Relaxed structures from a DFT study of Ti substituting for Ru at the Σ5 (310)[001] symmetric tilt grain boundary in CsCl-type RuAl

They can include metastable forms and reference structures, such as a clean host or a free molecule. Learned potentials proposed many of the starting structures, and made any amorphous part.

A bicrystal and its third vector (Al78Ru77Ti), relaxed in r2SCAN:
156
Lattice="8.9491 0 0 0 9.4332 0.0015 0 0.004 25.0683" pbc="T T T"
Ru 1.494 8.682 0.612
Ru 4.476 8.68 0.613
Ru 7.458 8.682 0.612
Al 0.001 4.094 0.861
Al 2.983 4.095 0.859
Al 5.968 4.095 0.859
Ru 1.492 5.922 1.695
Ru 4.476 5.922 1.69
Ru 7.46 5.922 1.695
Al 0.001 0.982 1.965
Al 2.984 0.98 1.964
Al 5.968 0.98 1.964
Ru 1.493 2.96 2.541
Ru 4.476 2.958 2.535
Ru 7.459 2.96 2.541
Al 0.001 7.754 2.628
Al 2.986 7.753 2.63
Al 5.966 7.753 2.63
Al 0.001 4.802 3.625
Al 2.986 4.803 3.623
Al 5.966 4.803 3.623
Ru 1.493 0.103 3.69
Ru 4.476 0.104 3.689
Ru 7.459 0.103 3.69
Al 0.001 2.029 4.544
Al 2.986 2.031 4.541
Al 5.965 2.031 4.541
Ru 1.492 6.716 4.479
Ru 4.476 6.715 4.479
Ru 7.459 6.716 4.479
Ru 1.493 3.87 5.494
Ru 4.476 3.871 5.491
Ru 7.459 3.87 5.494
Al 0.001 8.551 5.554
Al 2.985 8.55 5.552
Al 5.966 8.55 5.552
Ru 1.496 1.041 6.436
Ru 4.476 1.043 6.442
Ru 7.455 1.041 6.436
Al 0.001 5.803 6.36
Al 2.984 5.804 6.359
Al 5.967 5.804 6.359
Al 0.001 2.878 7.397
Al 2.987 2.885 7.395
Al 5.964 2.885 7.395
Ru 1.493 7.624 7.417
Ru 4.476 7.626 7.414
Ru 7.458 7.624 7.417
Ru 1.493 4.83 8.225
Ru 4.476 4.824 8.22
Ru 7.458 4.83 8.225
Al 0.001 0.114 8.302
Al 2.993 0.117 8.314
Al 5.958 0.117 8.314
Al 0.001 6.602 9.308
Al 2.992 6.605 9.295
Al 5.959 6.605 9.295
Ru 1.499 1.984 9.377
Ru 4.475 2.011 9.429
Ru 7.452 1.984 9.377
Al 0.001 3.953 9.974
Al 2.974 3.962 9.985
Al 5.977 3.962 9.986
Ru 1.504 8.462 10.187
Ru 4.475 8.478 10.198
Ru 7.447 8.462 10.187
Al 0.001 0.753 10.983
Al 2.982 0.803 11.049
Al 5.969 0.803 11.049
Ru 4.475 5.573 11.335
Ru 1.502 5.564 11.369
Ru 7.449 5.564 11.369
Al 0.001 7.649 11.955
Al 2.985 7.642 11.968
Al 5.966 7.642 11.968
Ru 3.164 2.949 12.185
Ru 5.787 2.949 12.185
Ti 0.001 2.86 12.475
Ru 1.49 0.687 13.109
Ru 7.461 0.687 13.109
Ru 4.475 0.758 13.173
Al 0.001 5.447 13.438
Al 3.027 5.374 13.413
Al 5.923 5.375 13.413
Ru 1.514 3.577 14.213
Ru 7.437 3.577 14.214
Ru 4.475 3.513 14.299
Al 0.001 8.452 14.485
Al 2.997 8.451 14.502
Al 5.954 8.451 14.502
Al 2.963 1.675 15.15
Al 5.987 1.675 15.15
Ru 1.506 6.495 15.115
Ru 4.475 6.481 15.147
Ru 7.444 6.495 15.115
Al 0.001 1.7 15.15
Al 0.001 4.636 16.161
Al 2.981 4.642 16.193
Al 5.97 4.642 16.193
Ru 1.488 9.339 16.222
Ru 4.475 9.344 16.237
Ru 7.463 9.339 16.222
Ru 1.489 2.723 17.019
Ru 4.476 2.719 17.022
Ru 7.462 2.723 17.019
Al 0.001 7.41 17.087
Al 2.979 7.419 17.106
Al 5.972 7.419 17.106
Ru 1.489 5.562 18.05
Ru 7.462 5.562 18.05
Al 0.001 0.888 18.088
Al 2.978 0.887 18.094
Al 5.973 0.887 18.094
Ru 4.476 5.567 18.063
Al 0.001 3.638 18.915
Al 2.982 3.634 18.917
Al 5.97 3.634 18.917
Ru 1.487 8.399 18.981
Ru 4.476 8.399 18.981
Ru 7.464 8.399 18.981
Al 0.001 6.549 19.948
Al 2.98 6.553 19.949
Al 5.972 6.553 19.949
Ru 1.488 1.81 19.961
Ru 4.476 1.81 19.961
Ru 7.463 1.81 19.961
Ru 1.493 4.612 20.793
Ru 4.476 4.609 20.791
Ru 7.458 4.612 20.793
Al 0.001 9.314 20.856
Al 2.981 9.317 20.851
Al 5.97 9.317 20.851
Al 2.982 2.828 21.849
Al 5.97 2.828 21.849
Al 0.001 2.83 21.851
Ru 1.494 7.447 21.915
Ru 7.458 7.447 21.915
Ru 4.476 7.45 21.908
Al 0.001 5.485 22.566
Al 2.986 5.484 22.566
Al 5.966 5.484 22.566
Ru 1.493 0.955 22.733
Ru 4.476 0.956 22.731
Ru 7.458 0.955 22.733
Al 0.001 8.636 23.564
Al 2.986 8.636 23.562
Al 5.965 8.636 23.562
Ru 1.492 3.818 23.901
Ru 4.476 3.815 23.901
Ru 7.46 3.818 23.901
Al 0.001 1.785 24.508
Al 2.984 1.785 24.508
Al 5.967 1.785 24.508
Ru 0.001 6.543 24.764
Ru 2.978 6.544 24.761
Ru 5.974 6.544 24.761
